Relaxed structures from a DFT study of H2O adsorbed on Si-terminated tetragonal MoSi2(112) precovered with 7.3 O per nm²

They can include metastable forms and reference structures, such as a clean host or a free molecule. Learned potentials proposed many of the starting structures, and made any amorphous part.

A slab (H2Mo24O10Si60), relaxed in rev-vdW-DF2 with the first 48 atoms held:
96
Lattice="12.8556 0 0 -3.222 9.6417 0 0 0 25" pbc="T T F"
Si 3.178 3.18 6
Si 9.606 3.18 6
Si -0.039 6.394 6
Si 6.389 6.394 6
Si 3.172 9.608 6
Si 9.6 9.608 6
Si 5.609 2.397 6.673
Si 12.036 2.397 6.673
Si 2.392 5.611 6.673
Si 8.82 5.611 6.673
Si -0.825 8.825 6.673
Si 5.603 8.825 6.673
Mo 1.581 1.583 7.321
Mo 8.009 1.583 7.321
Mo 4.793 4.797 7.321
Mo 11.22 4.797 7.321
Mo 1.576 8.011 7.321
Mo 8.004 8.011 7.321
Si 3.982 0.769 7.968
Si 10.41 0.769 7.968
Si 0.765 3.983 7.968
Si 7.193 3.983 7.968
Si 3.977 7.197 7.968
Si 10.404 7.197 7.968
Si 3.196 3.199 8.641
Si 9.624 3.199 8.641
Si -0.02 6.413 8.641
Si 6.407 6.413 8.641
Si 3.191 9.627 8.641
Si 9.619 9.627 8.641
Mo 5.597 2.385 9.289
Mo 12.024 2.385 9.289
Mo 2.38 5.599 9.289
Mo 8.808 5.599 9.289
Mo -0.836 8.813 9.289
Mo 5.591 8.813 9.289
Si 1.57 1.571 9.937
Si 7.997 1.571 9.937
Si 4.781 4.785 9.937
Si 11.209 4.785 9.937
Si 1.564 7.999 9.937
Si 7.992 7.999 9.937
Si 4 0.787 10.609
Si 10.428 0.787 10.609
Si 0.784 4.001 10.609
Si 7.212 4.001 10.609
Si 3.995 7.215 10.609
Si 10.423 7.215 10.609
Mo -0.029 6.389 11.224
Mo 3.209 3.19 11.268
Mo 9.605 3.191 11.277
Mo 6.394 6.43 11.268
Mo 3.207 9.634 11.283
Mo 9.597 9.615 11.268
Si 5.6 2.422 11.878
Si 12.017 2.385 11.876
Si 2.354 5.577 11.94
Si 5.601 8.788 11.906
Si 8.786 5.645 11.952
Si -0.771 8.73 11.962
Si 4.832 4.873 12.487
Si 1.637 8.015 12.508
Si 1.59 1.511 12.553
Si 8.048 8.05 12.605
Si 8.016 1.621 12.664
Si -1.508 4.917 12.719
Mo 0.86 3.847 13.141
Mo 4.057 0.786 13.151
Mo 10.383 0.798 13.193
Mo 7.167 4.028 13.201
Mo 3.926 7.199 13.218
Mo 10.407 7.244 13.165
Si 9.841 3.198 13.742
Si -3.102 9.573 13.855
Si 3.091 9.606 13.88
Si 2.945 2.901 14.064
Si 5.456 2.669 14.37
Si 6.651 6.111 14.437
Si 5.471 8.99 14.361
Si -0.796 2.697 14.533
Si -0.871 9.238 14.526
Si 1.484 5.58 14.675
O 11.995 0.971 14.838
O 8.898 4.183 14.764
O 2.861 6.41 14.827
O 5.506 7.287 14.841
Si 9.359 5.861 14.968
O 4.143 3.446 15.147
Si -1.173 6.843 15.368
O 7.883 6.428 15.518
O 0.309 6.145 15.682
O -0.92 8.387 15.994
O 10.571 5.8 16.184
O 11.624 3.279 16.351
H 11.227 4.226 16.36
H -0.457 3.295 16.949

A slab (H2Mo24O10Si60), relaxed in rev-vdW-DF2 with the first 48 atoms held:
96
Lattice="12.8556 0 0 -3.222 9.6417 0 0 0 25" pbc="T T F"
Si 3.178 3.18 6
Si 9.606 3.18 6
Si -0.039 6.394 6
Si 6.389 6.394 6
Si 3.172 9.608 6
Si 9.6 9.608 6
Si 5.609 2.397 6.673
Si 12.036 2.397 6.673
Si 2.392 5.611 6.673
Si 8.82 5.611 6.673
Si -0.825 8.825 6.673
Si 5.603 8.825 6.673
Mo 1.581 1.583 7.321
Mo 8.009 1.583 7.321
Mo 4.793 4.797 7.321
Mo 11.22 4.797 7.321
Mo 1.576 8.011 7.321
Mo 8.004 8.011 7.321
Si 3.982 0.769 7.968
Si 10.41 0.769 7.968
Si 0.765 3.983 7.968
Si 7.193 3.983 7.968
Si 3.977 7.197 7.968
Si 10.404 7.197 7.968
Si 3.196 3.199 8.641
Si 9.624 3.199 8.641
Si -0.02 6.413 8.641
Si 6.407 6.413 8.641
Si 3.191 9.627 8.641
Si 9.619 9.627 8.641
Mo 5.597 2.385 9.289
Mo 12.024 2.385 9.289
Mo 2.38 5.599 9.289
Mo 8.808 5.599 9.289
Mo -0.836 8.813 9.289
Mo 5.591 8.813 9.289
Si 1.57 1.571 9.937
Si 7.997 1.571 9.937
Si 4.781 4.785 9.937
Si 11.209 4.785 9.937
Si 1.564 7.999 9.937
Si 7.992 7.999 9.937
Si 4 0.787 10.609
Si 10.428 0.787 10.609
Si 0.784 4.001 10.609
Si 7.212 4.001 10.609
Si 3.995 7.215 10.609
Si 10.423 7.215 10.609
Mo -0.02 6.393 11.194
Mo 3.183 9.623 11.236
Mo 3.194 3.2 11.321
Mo 9.622 3.186 11.271
Mo 6.38 6.431 11.295
Mo 9.609 9.622 11.298
Si 5.635 2.378 11.938
Si 12.048 2.376 11.864
Si 2.355 5.627 11.867
Si 8.798 5.63 11.95
Si -0.763 8.745 11.905
Si 5.544 8.82 11.914
Si 1.634 8.067 12.511
Si 8.026 1.642 12.595
Si -1.557 4.844 12.583
Si 4.789 4.868 12.615
Si 8.045 8.034 12.612
Si 1.604 1.603 12.67
Mo -2.39 7.21 13.131
Mo 4.006 0.784 13.151
Mo 10.374 0.769 13.198
Mo 0.813 3.951 13.168
Mo 7.197 4.051 13.151
Mo 3.942 7.253 13.237
Si 9.845 3.132 13.76
Si -3.073 9.514 13.854
Si 3.172 3.215 13.954
Si 2.236 5.699 14.319
Si 6.852 6.164 14.341
Si 5.593 8.924 14.43
Si -0.758 8.981 14.431
Si -0.826 2.616 14.488
Si 5.5 2.832 14.483
Si 5.807 0.344 14.658
O 12.035 0.906 14.841
O 8.926 4.13 14.775
O 5.628 7.23 14.835
O 3.888 8.941 14.818
O 0.591 5.58 14.911
Si 9.497 5.771 14.924
Si -0.871 6.494 14.992
O 8.053 6.407 15.504
O 6.088 1.664 15.627
O -0.38 7.927 15.719
O 10.888 5.572 15.985
O 11.782 3.187 16.293
H 11.398 4.173 16.284
H -0.27 3.169 16.851

A slab (H2Mo24O10Si60), relaxed in rev-vdW-DF2 with the first 48 atoms held:
96
Lattice="12.8556 0 0 -3.222 9.6417 0 0 0 25" pbc="T T F"
Si 3.178 3.18 6
Si 9.606 3.18 6
Si -0.039 6.394 6
Si 6.389 6.394 6
Si 3.172 9.608 6
Si 9.6 9.608 6
Si 5.609 2.397 6.673
Si 12.036 2.397 6.673
Si 2.392 5.611 6.673
Si 8.82 5.611 6.673
Si -0.825 8.825 6.673
Si 5.603 8.825 6.673
Mo 1.581 1.583 7.321
Mo 8.009 1.583 7.321
Mo 4.793 4.797 7.321
Mo 11.22 4.797 7.321
Mo 1.576 8.011 7.321
Mo 8.004 8.011 7.321
Si 3.982 0.769 7.968
Si 10.41 0.769 7.968
Si 0.765 3.983 7.968
Si 7.193 3.983 7.968
Si 3.977 7.197 7.968
Si 10.404 7.197 7.968
Si 3.196 3.199 8.641
Si 9.624 3.199 8.641
Si -0.02 6.413 8.641
Si 6.407 6.413 8.641
Si 3.191 9.627 8.641
Si 9.619 9.627 8.641
Mo 5.597 2.385 9.289
Mo 12.024 2.385 9.289
Mo 2.38 5.599 9.289
Mo 8.808 5.599 9.289
Mo -0.836 8.813 9.289
Mo 5.591 8.813 9.289
Si 1.57 1.571 9.937
Si 7.997 1.571 9.937
Si 4.781 4.785 9.937
Si 11.209 4.785 9.937
Si 1.564 7.999 9.937
Si 7.992 7.999 9.937
Si 4 0.787 10.609
Si 10.428 0.787 10.609
Si 0.784 4.001 10.609
Si 7.212 4.001 10.609
Si 3.995 7.215 10.609
Si 10.423 7.215 10.609
Mo -0.026 6.392 11.213
Mo 3.193 3.214 11.298
Mo 9.614 3.177 11.292
Mo 6.412 6.432 11.302
Mo 3.18 9.616 11.329
Mo 9.622 9.63 11.293
Si 5.567 2.429 11.934
Si 12.047 2.386 11.877
Si 2.375 5.603 11.855
Si -0.789 8.771 11.857
Si 5.595 8.801 11.92
Si 8.806 5.601 11.954
Si 1.607 1.583 12.531
Si -1.553 4.835 12.587
Si 4.841 4.878 12.559
Si 1.589 8.032 12.615
Si 8.037 8.002 12.593
Si 8.044 1.614 12.692
Mo 10.441 0.746 13.149
Mo 3.948 0.784 13.143
Mo 0.844 3.967 13.178
Mo 7.174 3.998 13.197
Mo -2.368 7.215 13.157
Mo 3.948 7.208 13.205
Si 9.875 3.097 13.8
Si 9.632 9.418 13.806
Si 3.318 9.549 13.916
Si 3.007 2.992 14.005
Si 2.149 5.814 14.287
Si 6.751 6.156 14.342
Si -0.681 8.832 14.39
Si -0.784 2.621 14.489
Si 5.597 2.66 14.539
Si 5.587 9.036 14.491
O 8.931 4.131 14.772
O 5.559 7.287 14.813
O 12.157 0.919 14.865
O 5.534 0.952 14.854
O 0.543 5.574 14.926
Si 9.454 5.777 14.934
Si -0.918 6.465 15.055
O 4.192 3.313 15.201
O 7.995 6.412 15.468
O -0.381 7.888 15.773
O 10.825 5.579 16.024
O -1.008 3.175 16.341
H 11.409 4.113 16.347
H -0.174 3.231 16.849

A slab (Mo24O9Si60), relaxed in rev-vdW-DF2 with the first 48 atoms held:
93
Lattice="12.8556 0 0 -3.222 9.6417 0 0 0 25" pbc="T T F"
Si 3.178 3.18 6
Si 9.606 3.18 6
Si -0.039 6.394 6
Si 6.389 6.394 6
Si 3.172 9.608 6
Si 9.6 9.608 6
Si 5.609 2.397 6.673
Si 12.036 2.397 6.673
Si 2.392 5.611 6.673
Si 8.82 5.611 6.673
Si -0.825 8.825 6.673
Si 5.603 8.825 6.673
Mo 1.581 1.583 7.321
Mo 8.009 1.583 7.321
Mo 4.793 4.797 7.321
Mo 11.22 4.797 7.321
Mo 1.576 8.011 7.321
Mo 8.004 8.011 7.321
Si 3.982 0.769 7.968
Si 10.41 0.769 7.968
Si 0.765 3.983 7.968
Si 7.193 3.983 7.968
Si 3.977 7.197 7.968
Si 10.404 7.197 7.968
Si 3.196 3.199 8.641
Si 9.624 3.199 8.641
Si -0.02 6.413 8.641
Si 6.407 6.413 8.641
Si 3.191 9.627 8.641
Si 9.619 9.627 8.641
Mo 5.597 2.385 9.289
Mo 12.024 2.385 9.289
Mo 2.38 5.599 9.289
Mo 8.808 5.599 9.289
Mo -0.836 8.813 9.289
Mo 5.591 8.813 9.289
Si 1.57 1.571 9.937
Si 7.997 1.571 9.937
Si 4.781 4.785 9.937
Si 11.209 4.785 9.937
Si 1.564 7.999 9.937
Si 7.992 7.999 9.937
Si 4 0.787 10.609
Si 10.428 0.787 10.609
Si 0.784 4.001 10.609
Si 7.212 4.001 10.609
Si 3.995 7.215 10.609
Si 10.423 7.215 10.609
Mo -0.021 6.388 11.194
Mo 3.177 9.621 11.243
Mo 3.191 3.201 11.318
Mo 9.629 3.186 11.302
Mo 6.387 6.433 11.299
Mo 9.613 9.629 11.302
Si 5.627 2.374 11.943
Si 12.047 2.384 11.89
Si 2.357 5.622 11.873
Si -0.771 8.748 11.882
Si 5.534 8.817 11.915
Si 8.813 5.612 11.963
Si 1.626 8.06 12.512
Si 1.605 1.609 12.643
Si 8.02 1.639 12.594
Si -1.556 4.853 12.562
Si 4.79 4.871 12.615
Si 8.039 8.009 12.589
Mo 7.195 4.042 13.149
Mo -2.363 7.211 13.139
Mo 10.386 0.749 13.195
Mo 3.976 0.776 13.157
Mo 0.824 3.953 13.16
Mo 3.936 7.252 13.238
Si 9.805 3.054 13.848
Si 9.683 9.436 13.814
Si 3.188 3.229 13.94
Si 2.195 5.716 14.332
Si 6.839 6.16 14.326
Si -0.806 2.593 14.437
Si -0.704 8.879 14.406
Si 5.585 8.921 14.436
Si 5.502 2.846 14.5
Si 5.799 0.35 14.649
O 12.028 0.873 14.818
O 8.924 4.134 14.788
O 5.611 7.224 14.825
O 3.878 8.944 14.811
O 0.569 5.559 14.922
Si 9.497 5.778 14.966
Si -0.888 6.456 15.074
O 8.033 6.422 15.48
O 6.083 1.664 15.623
O -0.329 7.903 15.734
O 10.809 5.697 16.038
